Relaxed crystal structures

Pr2SeS2 (P-3m1), relaxed in HSE06:
{"group": "P-3m1", "cell": {"a": 4.618, "c": 7.423}, "sites": [["Pr", "2d", "1/3", "2/3", 0.2512], ["Se", "1a", 0, 0, 0], ["S", "2d", "1/3", "2/3", 0.6407]]}

Pr2SeS2 (Pnma), relaxed in HSE06:
{"group": "Pnma", "cell": {"a": 7.692, "b": 4.095, "c": 15.982}, "sites": [["Pr", "4c", 0.753, 0.25, 0.5432], ["Pr", "4c", 0.1417, 0.25, 0.2059], ["Se", "4c", 0.0075, 0.25, 0.3902], ["S", "4c", 0.8753, 0.25, 0.9311], ["S", "4c", 0.1474, 0.25, 0.782]]}

InAsSe (Pnma), relaxed in HSE06:
{"group": "Pnma", "cell": {"a": 7.761, "b": 3.889, "c": 11.835}, "sites": [["In", "4c", 0.1622, 0.25, 0.0679], ["As", "4c", -0.0015, 0.25, 0.4297], ["Se", "4c", 0.0311, 0.25, 0.8549]]}

InAsSe (Pbam), relaxed in HSE06:
{"group": "Pbam", "cell": {"a": 16.661, "b": 11.02, "c": 3.866}, "sites": [["In", "4g", 0.2577, 0.1858, 0], ["In", "4h", 0.1318, 0.4007, 0.5], ["As", "4g", 0.1114, 0.0909, 0], ["As", "4h", 0.0465, 0.2011, 0.5], ["Se", "4h", 0.286, 0.3428, 0.5], ["Se", "4g", 0.1081, 0.5579, 0]]}

Hg2CdS3 (Cc), relaxed in HSE06:
{"group": "Cc", "cell": {"a": 7.237, "b": 12.535, "c": 7.242, "beta": 109.5}, "sites": [["Hg", "4a", 0.0005, 0.0831, -0.0003], ["Hg", "4a", 0, 0.2506, 0.5], ["Cd", "4a", 0.4997, 0.0834, 0.4993], ["S", "4a", 0.3737, 0.4164, 0.1242], ["S", "4a", 0.3763, 0.0822, 0.1261], ["S", "4a", 0.3759, 0.2494, 0.6244]]}

Hg2CdS3 (Imm2), relaxed in HSE06:
{"group": "Imm2", "cell": {"a": 4.183, "b": 12.537, "c": 5.904}, "sites": [["Cd", "2a", 0, 0, 0], ["Hg", "4d", 0, 0.3336, 0.0013], ["S", "2b", 0, 0.5, 0.2537], ["S", "4d", 0, 0.166, 0.2499]]}

LiSnI3 (Cmc21), relaxed in HSE06:
{"group": "Cmc2_1", "cell": {"a": 4.589, "b": 24.682, "c": 7.417}, "sites": [["Li", "4a", 0, 0.1163, 0], ["Sn", "4a", 0, 0.3394, 0.0809], ["I", "4a", 0, 0.0998, 0.3674], ["I", "4a", 0, 0.2161, 0.8271], ["I", "4a", 0, 0.4292, 0.3481]]}

LiSnI3 (R-3), relaxed in HSE06:
{"group": "R-3", "cell": {"a": 7.79, "c": 21.241}, "sites": [["Li", "6c", 0, 0, 0.1567], ["Sn", "6c", 0, 0, 0.3396], ["I", "18f", 0.3161, 0.0102, 0.2458]]}
